Relaxed structures from a DFT study of W on Ru's site at the basal ⟨a⟩ edge dislocation in Ru (P63/mmc)

They can include metastable forms and reference structures, such as a clean host or a free molecule. Learned potentials proposed many of the starting structures, and made any amorphous part.

The defect in the dipole's cell (Ru743W), relaxed in PBEsol with the first 500 atoms held:
744
Lattice="41.8698 0 0 0.0729 25.5336 2.3305 0 0 9.3219" pbc="T T T"
Ru 9.901 5.577 0.554
Ru 4.471 1.298 0.74
Ru 15.733 1.311 0.733
Ru 7.262 1.406 0.698
Ru 10.095 1.443 0.69
Ru 12.938 1.419 0.696
Ru 4.173 5.471 0.749
Ru 16.022 5.474 0.738
Ru 7.103 5.578 0.681
Ru 13.245 5.621 0.669
Ru 24.102 0.865 0.804
Ru 21.319 1.009 0.784
Ru 1.676 1.15 0.764
Ru 18.534 1.159 0.763
Ru 29.698 4.915 0.788
Ru 26.981 4.971 0.786
Ru 24.264 5.072 0.781
Ru 37.849 5.077 0.781
Ru 21.541 5.201 0.775
Ru 40.57 5.202 0.775
Ru 1.43 5.335 0.768
Ru 18.815 5.339 0.767
Ru 8.628 3.496 1.405
Ru 11.547 3.532 1.365
Ru 0.19 3.17 1.537
Ru 20.036 3.173 1.536
Ru 2.963 3.311 1.514
Ru 17.249 3.324 1.504
Ru 5.788 3.47 1.456
Ru 14.428 3.473 1.461
Ru 31.063 7.032 1.546
Ru 25.691 7.139 1.548
Ru 28.376 7.061 1.546
Ru 33.751 7.065 1.547
Ru 36.436 7.144 1.549
Ru 25.809 11.398 1.529
Ru 23.187 11.537 1.545
Ru 23.345 15.846 1.531
Ru 25.554 2.906 1.566
Ru 22.799 3.031 1.552
Ru 23.013 7.254 1.551
Ru 39.115 7.257 1.551
Ru 20.35 7.39 1.56
Ru 41.782 7.389 1.557
Ru 2.553 7.53 1.575
Ru 17.712 7.539 1.58
Ru 5.15 7.698 1.622
Ru 15.136 7.723 1.636
Ru 20.576 11.691 1.563
Ru 41.578 11.687 1.561
Ru 2.316 11.837 1.58
Ru 17.971 11.848 1.583
Ru 4.92 11.984 1.602
Ru 15.368 11.998 1.605
Ru 7.533 12.089 1.621
Ru 10.146 12.115 1.636
Ru 12.755 12.094 1.623
Ru 20.738 16.004 1.55
Ru 2.19 16.139 1.56
Ru 18.112 16.15 1.561
Ru 4.835 16.262 1.568
Ru 7.493 16.35 1.574
Ru 15.468 16.273 1.569
Ru 10.153 16.38 1.577
Ru 12.812 16.356 1.575
Ru 7.663 7.888 1.708
Ru 12.62 7.874 1.74
Ru 10.159 7.818 1.769
Ru 11.422 5.6 2.842
Ru 8.68 5.588 2.918
Ru 8.665 1.425 3.028
Ru 11.523 1.447 3.008
Ru 14.332 1.374 3.049
Ru 5.598 5.536 3.048
Ru 22.711 0.936 3.125
Ru 19.927 1.083 3.104
Ru 3.072 1.224 3.084
Ru 17.135 1.235 3.081
Ru 5.876 1.366 3.051
Ru 28.34 4.937 3.118
Ru 31.057 4.91 3.119
Ru 25.622 5.018 3.114
Ru 36.492 5.023 3.114
Ru 22.904 5.135 3.109
Ru 39.209 5.138 3.109
Ru 0.062 5.268 3.103
Ru 20.179 5.269 3.102
Ru 2.804 5.402 3.094
Ru 17.424 5.408 3.087
Ru 14.637 5.551 3.055
Ru 28.409 9.181 3.082
Ru 31.069 9.156 3.08
Ru 33.728 9.185 3.083
Ru 25.753 9.265 3.088
Ru 36.386 9.271 3.089
Ru 23.11 9.389 3.096
Ru 39.031 9.393 3.096
Ru 20.483 9.535 3.108
Ru 41.662 9.532 3.106
Ru 2.405 9.682 3.123
Ru 17.877 9.694 3.126
Ru 23.251 13.691 3.074
Ru 20.646 13.848 3.094
Ru 2.259 13.991 3.11
Ru 18.035 14.002 3.112
Ru 4.883 14.128 3.126
Ru 15.413 14.139 3.127
Ru 7.516 14.218 3.138
Ru 12.781 14.225 3.141
Ru 10.149 14.255 3.145
Ru 23.505 17.998 3.076
Ru 20.871 18.149 3.099
Ru 18.208 18.285 3.106
Ru 4.784 18.389 3.108
Ru 15.529 18.399 3.109
Ru 7.47 18.469 3.11
Ru 10.157 18.503 3.111
Ru 12.845 18.476 3.11
Ru 21.185 22.365 3.122
Ru 18.419 22.509 3.104
Ru 4.67 22.621 3.091
Ru 15.664 22.633 3.09
Ru 7.418 22.709 3.08
Ru 10.166 22.745 3.076
Ru 12.916 22.717 3.08
Ru 4.992 9.849 3.151
Ru 15.295 9.866 3.158
Ru 7.577 9.971 3.202
Ru 10.145 9.992 3.228
Ru 12.716 9.982 3.209
Ru 10.095 3.496 3.707
Ru 12.965 3.523 3.729
Ru 4.374 3.387 3.818
Ru 15.847 3.402 3.819
Ru 7.219 3.535 3.766
Ru 6.004 24.78 3.836
Ru 14.339 24.794 3.835
Ru 8.776 24.852 3.818
Ru 11.563 24.857 3.816
Ru 26.929 2.857 3.902
Ru 24.178 2.965 3.89
Ru 21.42 3.101 3.875
Ru 40.679 3.101 3.876
Ru 1.574 3.241 3.858
Ru 18.645 3.248 3.851
Ru 29.719 7.038 3.877
Ru 32.407 7.041 3.877
Ru 27.032 7.095 3.877
Ru 35.094 7.098 3.878
Ru 24.351 7.192 3.88
Ru 37.776 7.198 3.88
Ru 21.679 7.32 3.885
Ru 40.451 7.322 3.884
Ru 1.236 7.458 3.894
Ru 19.028 7.463 3.896
Ru 3.858 7.61 3.922
Ru 16.419 7.627 3.931
Ru 27.124 11.348 3.852
Ru 24.496 11.463 3.868
Ru 21.881 11.614 3.884
Ru 1.012 11.762 3.901
Ru 19.273 11.769 3.903
Ru 3.618 11.914 3.922
Ru 16.671 11.926 3.925
Ru 6.225 12.043 3.942
Ru 14.065 12.057 3.946
Ru 22.046 15.927 3.871
Ru 19.427 16.079 3.886
Ru 3.511 16.205 3.895
Ru 16.792 16.215 3.895
Ru 6.163 16.311 3.901
Ru 14.141 16.321 3.902
Ru 8.823 16.374 3.906
Ru 11.482 16.376 3.906
Ru 22.414 20.2 3.89
Ru 19.677 20.339 3.882
Ru 3.369 20.455 3.876
Ru 16.955 20.466 3.876
Ru 6.086 20.557 3.871
Ru 8.803 20.618 3.868
Ru 11.521 20.618 3.868
Ru 14.239 20.567 3.871
Ru 22.684 24.381 3.895
Ru 19.899 24.53 3.872
Ru 3.228 24.663 3.855
Ru 17.116 24.674 3.852
Ru 6.408 7.809 3.983
Ru 13.884 7.835 4.021
Ru 8.841 12.116 3.961
Ru 11.449 12.112 3.962
Ru 8.9 7.882 4.086
Ru 11.399 7.853 4.086
Ru 10.269 5.571 5.209
Ru 13.051 5.58 5.301
Ru 21.319 1.009 5.445
Ru 1.677 1.151 5.426
Ru 18.533 1.158 5.423
Ru 4.471 1.296 5.399
Ru 15.732 1.314 5.398
Ru 7.263 1.408 5.362
Ru 10.099 1.441 5.35
Ru 12.938 1.415 5.354
Ru 29.699 4.918 5.45
Ru 26.981 4.971 5.446
Ru 24.264 5.072 5.442
Ru 37.85 5.078 5.442
Ru 21.542 5.2 5.436
Ru 40.57 5.203 5.437
Ru 1.424 5.335 5.429
Ru 18.805 5.34 5.428
Ru 4.2 5.466 5.408
Ru 16.055 5.485 5.403
Ru 6.974 5.611 5.356
Ru 27.08 9.217 5.416
Ru 29.738 9.161 5.411
Ru 32.398 9.161 5.412
Ru 35.058 9.222 5.416
Ru 24.429 9.324 5.422
Ru 37.711 9.328 5.423
Ru 21.794 9.461 5.431
Ru 40.349 9.462 5.431
Ru 1.101 9.605 5.444
Ru 19.177 9.613 5.447
Ru 24.552 13.614 5.393
Ru 21.949 13.77 5.415
Ru 0.951 13.918 5.433
Ru 19.341 13.926 5.434
Ru 3.57 14.062 5.449
Ru 22.193 18.076 5.422
Ru 19.542 18.219 5.433
Ru 3.444 18.335 5.437
Ru 16.87 18.346 5.438
Ru 6.126 18.435 5.439
Ru 14.188 18.442 5.44
Ru 8.813 18.493 5.441
Ru 11.502 18.498 5.441
Ru 19.799 22.439 5.442
Ru 3.295 22.563 5.428
Ru 17.041 22.574 5.428
Ru 6.044 22.671 5.416
Ru 8.793 22.734 5.408
Ru 11.54 22.739 5.406
Ru 14.29 22.681 5.415
Ru 24.102 0.865 5.465
Ru 3.703 9.761 5.466
Ru 16.585 9.782 5.469
Ru 6.28 9.925 5.505
Ru 14.003 9.938 5.516
Ru 16.725 14.076 5.45
Ru 6.198 14.183 5.463
Ru 8.833 14.246 5.474
Ru 14.098 14.19 5.466
Ru 11.465 14.251 5.474
Ru 22.573 22.291 5.466
Ru 8.864 9.995 5.552
Ru 11.425 9.997 5.553
Ru 8.654 3.524 6.037
Ru 5.778 3.46 6.131
Ru 11.563 3.492 6.06
Ru 14.411 3.491 6.104
Ru 10.173 24.868 6.145
Ru 25.555 2.905 6.227
Ru 22.8 3.03 6.213
Ru 0.189 3.17 6.199
Ru 20.034 3.174 6.195
Ru 2.968 3.313 6.171
Ru 17.253 3.323 6.17
Ru 31.063 7.032 6.207
Ru 25.691 7.139 6.209
Ru 28.375 7.061 6.207
Ru 33.75 7.065 6.208
Ru 36.436 7.144 6.209
Ru 23.013 7.254 6.212
Ru 39.115 7.258 6.212
Ru 20.35 7.39 6.219
Ru 41.782 7.389 6.219
Ru 2.556 7.528 6.234
Ru 17.717 7.541 6.242
Ru 25.809 11.4 6.19
Ru 23.187 11.538 6.206
Ru 20.576 11.691 6.224
Ru 41.578 11.687 6.222
Ru 2.316 11.837 6.241
Ru 17.971 11.849 6.244
Ru 23.345 15.846 6.192
Ru 20.739 16.005 6.21
Ru 2.19 16.139 6.221
Ru 18.112 16.15 6.222
Ru 4.835 16.262 6.229
Ru 7.493 16.349 6.235
Ru 15.468 16.273 6.23
Ru 10.152 16.38 6.238
Ru 12.812 16.356 6.235
Ru 21.04 20.27 6.215
Ru 18.316 20.404 6.209
Ru 4.727 20.509 6.204
Ru 15.597 20.52 6.204
Ru 7.445 20.594 6.2
Ru 10.162 20.626 6.198
Ru 12.879 20.6 6.2
Ru 24.083 24.305 6.236
Ru 21.291 24.456 6.213
Ru 1.84 24.595 6.194
Ru 18.507 24.604 6.193
Ru 4.617 24.726 6.174
Ru 15.727 24.736 6.174
Ru 7.388 24.823 6.159
Ru 12.949 24.831 6.153
Ru 5.148 7.696 6.282
Ru 15.139 7.734 6.302
Ru 4.92 11.984 6.263
Ru 15.369 11.998 6.266
Ru 7.533 12.088 6.28
Ru 10.145 12.115 6.297
Ru 12.755 12.094 6.286
Ru 10.139 7.82 6.431
Ru 7.669 7.877 6.381
Ru 12.633 7.89 6.387
Ru 8.727 5.606 7.514
Ru 11.46 5.591 7.553
Ru 3.073 1.223 7.745
Ru 17.135 1.237 7.741
Ru 5.872 1.363 7.715
Ru 8.673 1.441 7.674
Ru 11.529 1.432 7.689
Ru 14.325 1.382 7.705
Ru 5.578 5.539 7.727
Ru 14.614 5.551 7.693
Ru 28.409 9.181 7.743
Ru 31.068 9.156 7.74
Ru 33.728 9.184 7.744
Ru 25.753 9.266 7.749
Ru 23.251 13.691 7.735
Ru 23.509 18.001 7.739
Ru 7.418 22.709 7.742
Ru 10.167 22.744 7.737
Ru 12.915 22.716 7.74
Ru 22.712 0.935 7.785
Ru 19.926 1.083 7.765
Ru 28.34 4.937 7.779
Ru 31.057 4.91 7.78
Ru 25.622 5.018 7.775
Ru 36.492 5.023 7.775
Ru 22.904 5.135 7.77
Ru 39.209 5.138 7.77
Ru 0.06 5.268 7.764
Ru 20.178 5.269 7.763
Ru 2.807 5.401 7.752
Ru 17.427 5.41 7.752
Ru 36.386 9.271 7.75
Ru 23.109 9.389 7.757
Ru 39.031 9.393 7.757
Ru 20.483 9.535 7.768
Ru 41.662 9.532 7.768
Ru 2.405 9.682 7.783
Ru 17.878 9.694 7.788
Ru 4.992 9.846 7.812
Ru 15.296 9.871 7.82
Ru 20.646 13.849 7.755
Ru 2.259 13.991 7.771
Ru 18.035 14.002 7.772
Ru 4.883 14.127 7.786
Ru 15.413 14.14 7.789
Ru 7.516 14.219 7.8
Ru 12.781 14.225 7.801
Ru 10.149 14.255 7.806
Ru 20.871 18.149 7.758
Ru 18.207 18.285 7.767
Ru 4.785 18.389 7.769
Ru 15.53 18.399 7.77
Ru 7.469 18.47 7.771
Ru 10.158 18.503 7.772
Ru 12.845 18.476 7.771
Ru 21.182 22.366 7.782
Ru 18.419 22.508 7.765
Ru 4.671 22.622 7.751
Ru 15.664 22.633 7.752
Ru 7.572 9.978 7.861
Ru 10.147 9.992 7.889
Ru 12.711 9.979 7.872
Ru 7.233 3.523 8.403
Ru 10.09 3.501 8.373
Ru 12.978 3.547 8.415
Ru 21.419 3.101 8.536
Ru 40.678 3.101 8.538
Ru 1.576 3.241 8.517
Ru 18.647 3.249 8.515
Ru 4.365 3.387 8.488
Ru 15.836 3.402 8.469
Ru 29.719 7.039 8.538
Ru 32.407 7.04 8.538
Ru 27.032 7.094 8.539
Ru 35.094 7.1 8.539
Ru 24.351 7.193 8.541
Ru 37.776 7.197 8.541
Ru 21.679 7.32 8.545
Ru 40.451 7.322 8.545
Ru 27.124 11.346 8.514
Ru 24.496 11.464 8.529
Ru 21.881 11.613 8.545
Ru 22.045 15.927 8.533
Ru 19.428 16.078 8.547
Ru 19.678 20.338 8.543
Ru 3.37 20.455 8.537
Ru 16.956 20.466 8.537
Ru 6.086 20.557 8.532
Ru 8.803 20.615 8.529
Ru 11.521 20.622 8.529
Ru 14.238 20.566 8.532
Ru 19.899 24.531 8.533
Ru 3.229 24.663 8.515
Ru 17.116 24.675 8.513
Ru 6.003 24.781 8.498
Ru 8.778 24.85 8.479
Ru 14.338 24.793 8.495
Ru 11.565 24.858 8.479
Ru 26.929 2.857 8.563
Ru 24.178 2.964 8.551
Ru 1.237 7.458 8.554
Ru 19.03 7.463 8.559
Ru 3.858 7.607 8.583
Ru 16.42 7.631 8.595
Ru 1.012 11.762 8.562
Ru 19.273 11.769 8.564
Ru 3.618 11.912 8.583
Ru 16.671 11.928 8.587
Ru 6.224 12.047 8.604
Ru 8.841 12.112 8.62
Ru 11.449 12.118 8.625
Ru 14.064 12.053 8.607
Ru 3.511 16.204 8.556
Ru 16.792 16.216 8.557
Ru 6.163 16.312 8.562
Ru 14.141 16.32 8.564
Ru 8.823 16.373 8.567
Ru 11.483 16.377 8.567
Ru 22.405 20.2 8.551
Ru 22.684 24.38 8.554
Ru 6.411 7.811 8.66
Ru 13.888 7.837 8.66
Ru 8.905 7.877 8.739
Ru 11.405 7.865 8.753
Ru 27.08 9.218 10.076
Ru 29.738 9.159 10.072
Ru 32.398 9.162 10.073
Ru 35.058 9.221 10.077
Ru 24.429 9.323 10.083
Ru 37.71 9.328 10.084
Ru 21.794 9.461 10.093
Ru 40.349 9.461 10.092
Ru 1.102 9.605 10.105
Ru 19.177 9.613 10.107
Ru 3.701 9.763 10.126
Ru 16.581 9.779 10.133
Ru 24.551 13.611 10.053
Ru 21.949 13.771 10.076
Ru 0.951 13.918 10.094
Ru 19.341 13.926 10.095
Ru 3.57 14.063 10.11
Ru 16.725 14.075 10.112
Ru 6.198 14.181 10.124
Ru 8.833 14.248 10.134
Ru 11.465 14.249 10.136
Ru 14.098 14.192 10.126
Ru 22.192 18.076 10.081
Ru 19.542 18.219 10.095
Ru 3.444 18.335 10.098
Ru 16.87 18.346 10.099
Ru 6.126 18.434 10.101
Ru 14.188 18.444 10.101
Ru 8.813 18.495 10.102
Ru 11.502 18.497 10.102
Ru 22.571 22.291 10.124
Ru 19.8 22.439 10.104
Ru 3.295 22.563 10.089
Ru 17.041 22.575 10.089
Ru 6.044 22.671 10.077
Ru 8.793 22.735 10.068
Ru 11.541 22.739 10.069
Ru 14.289 22.68 10.076
Ru 6.283 9.923 10.167
Ru 14.004 9.938 10.177
Ru 8.863 10.001 10.21
Ru 11.424 9.991 10.218
Ru 4.617 24.724 10.837
Ru 15.725 24.739 10.833
Ru 7.392 24.823 10.816
Ru 12.953 24.833 10.817
Ru 10.167 24.869 10.807
Ru 21.041 20.27 10.877
Ru 18.316 20.404 10.87
Ru 4.728 20.509 10.865
Ru 15.597 20.52 10.865
Ru 7.445 20.593 10.861
Ru 10.162 20.626 10.859
Ru 12.88 20.6 10.861
Ru 24.082 24.303 10.898
Ru 21.292 24.456 10.874
Ru 1.84 24.595 10.855
Ru 18.506 24.604 10.854
Ru 26.877 0.747 0.822
Ru 29.649 0.683 0.84
Ru 32.439 0.683 0.84
Ru 35.212 0.752 0.822
Ru 37.99 0.87 0.802
Ru 40.767 1.008 0.784
Ru 32.417 4.917 0.789
Ru 35.133 4.976 0.786
Ru 31.079 15.541 1.427
Ru 33.649 15.546 1.446
Ru 28.507 15.554 1.449
Ru 28.44 11.312 1.516
Ru 31.072 11.281 1.511
Ru 33.706 11.314 1.517
Ru 36.339 11.403 1.53
Ru 38.963 11.539 1.545
Ru 25.928 15.674 1.499
Ru 36.234 15.675 1.504
Ru 38.818 15.847 1.534
Ru 28.301 2.821 1.577
Ru 31.051 2.792 1.581
Ru 33.8 2.821 1.578
Ru 36.548 2.911 1.567
Ru 39.3 3.033 1.553
Ru 41.43 15.999 1.551
Ru 33.564 17.638 2.92
Ru 28.605 17.664 2.918
Ru 31.072 17.711 2.89
Ru 28.466 13.444 3.034
Ru 31.076 13.418 3.021
Ru 33.689 13.444 3.034
Ru 26.088 17.817 3.023
Ru 36.082 17.825 3.033
Ru 25.491 0.801 3.145
Ru 36.601 0.808 3.142
Ru 39.378 0.937 3.125
Ru 0.286 1.078 3.105
Ru 33.774 4.941 3.117
Ru 25.853 13.541 3.052
Ru 36.303 13.544 3.054
Ru 38.908 13.692 3.076
Ru 41.515 13.844 3.095
Ru 38.669 18.002 3.08
Ru 41.311 18.143 3.1
Ru 2.105 18.274 3.106
Ru 38.251 22.221 3.144
Ru 41.027 22.361 3.122
Ru 1.917 22.498 3.105
Ru 28.263 0.707 3.162
Ru 31.048 0.671 3.172
Ru 33.823 0.71 3.164
Ru 26.783 22.067 3.195
Ru 35.417 22.058 3.209
Ru 23.966 22.216 3.152
Ru 29.658 22.011 3.286
Ru 32.556 22.047 3.256
Ru 29.756 11.288 3.842
Ru 32.388 11.287 3.844
Ru 29.8 15.545 3.76
Ru 32.361 15.532 3.768
Ru 27.219 15.602 3.803
Ru 34.944 15.607 3.807
Ru 24.641 15.761 3.847
Ru 29.677 2.799 3.91
Ru 32.424 2.801 3.911
Ru 35.174 2.862 3.902
Ru 37.923 2.969 3.891
Ru 35.023 11.352 3.853
Ru 37.653 11.468 3.869
Ru 40.271 11.613 3.884
Ru 37.525 15.763 3.852
Ru 40.122 15.925 3.873
Ru 0.873 16.07 3.886
Ru 25.19 20.063 3.916
Ru 37.049 20.059 3.914
Ru 39.789 20.196 3.889
Ru 0.648 20.33 3.882
Ru 25.481 24.23 3.923
Ru 36.746 24.241 3.923
Ru 39.541 24.382 3.894
Ru 0.449 24.523 3.873
Ru 27.971 19.919 3.985
W 34.029 19.95 4.025
Ru 28.274 24.121 3.961
Ru 31.108 24.103 3.971
Ru 33.948 24.121 3.965
Ru 31.248 19.959 4.106
Ru 29.827 17.664 5.226
Ru 32.334 17.681 5.224
Ru 27.341 17.706 5.321
Ru 34.826 17.697 5.327
Ru 40.767 1.008 5.445
Ru 32.416 4.921 5.449
Ru 35.133 4.977 5.447
Ru 29.773 13.419 5.354
Ru 32.381 13.423 5.356
Ru 27.158 13.485 5.372
Ru 34.998 13.483 5.374
Ru 37.606 13.615 5.395
Ru 40.211 13.769 5.416
Ru 24.804 17.91 5.385
Ru 37.366 17.922 5.395
Ru 39.985 18.073 5.426
Ru 0.77 18.209 5.434
Ru 0.539 22.431 5.442
Ru 26.877 0.747 5.483
Ru 29.65 0.681 5.5
Ru 32.437 0.686 5.501
Ru 35.215 0.753 5.483
Ru 37.989 0.868 5.465
Ru 25.375 22.139 5.506
Ru 36.85 22.142 5.493
Ru 39.639 22.29 5.465
Ru 28.236 21.991 5.564
Ru 31.114 22.036 5.607
Ru 33.975 22.013 5.589
Ru 31.079 15.544 6.088
Ru 33.649 15.549 6.116
Ru 28.513 15.558 6.109
Ru 28.302 2.823 6.238
Ru 31.05 2.792 6.241
Ru 33.8 2.826 6.237
Ru 36.548 2.91 6.227
Ru 39.3 3.033 6.214
Ru 28.439 11.313 6.177
Ru 31.073 11.279 6.172
Ru 33.705 11.315 6.178
Ru 36.339 11.402 6.191
Ru 38.964 11.54 6.207
Ru 25.928 15.671 6.16
Ru 36.237 15.668 6.166
Ru 38.82 15.848 6.195
Ru 41.43 15.999 6.211
Ru 23.791 20.128 6.228
Ru 38.407 20.13 6.231
Ru 41.159 20.263 6.216
Ru 2.01 20.393 6.21
Ru 38.142 24.307 6.236
Ru 40.931 24.453 6.214
Ru 26.591 19.989 6.28
Ru 35.649 19.985 6.255
Ru 29.685 24.105 6.292
Ru 32.529 24.099 6.307
Ru 26.888 24.158 6.272
Ru 35.355 24.18 6.264
Ru 29.751 19.94 6.436
Ru 32.461 19.93 6.482
Ru 31.093 17.73 7.534
Ru 28.597 17.645 7.594
Ru 33.559 17.654 7.598
Ru 28.467 13.443 7.694
Ru 31.077 13.42 7.68
Ru 33.688 13.441 7.697
Ru 25.854 13.541 7.713
Ru 36.304 13.543 7.715
Ru 38.907 13.692 7.737
Ru 26.088 17.811 7.68
Ru 36.079 17.828 7.688
Ru 38.669 18.002 7.745
Ru 28.267 0.708 7.824
Ru 31.042 0.671 7.833
Ru 33.83 0.712 7.82
Ru 25.489 0.803 7.804
Ru 36.6 0.808 7.805
Ru 39.377 0.937 7.785
Ru 0.286 1.079 7.766
Ru 33.775 4.941 7.779
Ru 41.515 13.844 7.756
Ru 41.31 18.142 7.76
Ru 2.106 18.274 7.767
Ru 35.437 22.07 7.849
Ru 23.963 22.216 7.809
Ru 38.248 22.217 7.812
Ru 41.029 22.362 7.781
Ru 1.918 22.499 7.766
Ru 29.639 22.044 7.92
Ru 32.549 22.017 7.95
Ru 26.795 22.051 7.87
Ru 29.799 15.537 8.425
Ru 32.359 15.538 8.422
Ru 29.757 11.285 8.504
Ru 32.388 11.289 8.504
Ru 35.023 11.348 8.515
Ru 37.653 11.468 8.53
Ru 40.272 11.613 8.545
Ru 27.22 15.601 8.465
Ru 34.944 15.599 8.468
Ru 24.639 15.759 8.51
Ru 37.523 15.767 8.512
Ru 40.122 15.926 8.534
Ru 0.873 16.07 8.548
Ru 0.649 20.329 8.543
Ru 0.45 24.524 8.535
Ru 29.677 2.799 8.571
Ru 32.426 2.8 8.57
Ru 35.173 2.862 8.563
Ru 37.923 2.969 8.551
Ru 34.232 19.924 8.63
Ru 25.162 20.055 8.576
Ru 37.019 20.064 8.575
Ru 39.797 20.197 8.551
Ru 28.273 24.125 8.624
Ru 31.107 24.096 8.632
Ru 33.952 24.127 8.616
Ru 25.482 24.226 8.581
Ru 36.744 24.235 8.584
Ru 39.54 24.379 8.555
Ru 28.132 19.958 8.667
Ru 30.913 19.963 8.78
Ru 32.33 17.65 9.897
Ru 29.832 17.675 9.895
Ru 29.772 13.423 10.016
Ru 32.379 13.417 10.015
Ru 27.157 13.481 10.033
Ru 34.999 13.485 10.035
Ru 27.343 17.705 9.963
Ru 34.823 17.707 9.979
Ru 24.805 17.914 10.05
Ru 37.606 13.615 10.055
Ru 40.21 13.769 10.077
Ru 37.366 17.918 10.058
Ru 39.985 18.073 10.085
Ru 0.77 18.21 10.095
Ru 39.64 22.289 10.123
Ru 0.538 22.431 10.104
Ru 28.245 22.014 10.247
Ru 33.993 22.001 10.217
Ru 25.37 22.137 10.16
Ru 36.833 22.143 10.169
Ru 31.114 22.043 10.274
Ru 26.582 19.99 10.924
Ru 35.585 19.988 10.932
Ru 23.791 20.13 10.89
Ru 38.407 20.13 10.885
Ru 41.156 20.263 10.878
Ru 2.009 20.394 10.87
Ru 32.552 24.118 10.945
Ru 26.883 24.165 10.93
Ru 35.332 24.171 10.928
Ru 38.143 24.307 10.897
Ru 40.929 24.453 10.875
Ru 29.687 24.095 10.97
Ru 29.757 19.94 11.124
Ru 32.553 19.944 11.052
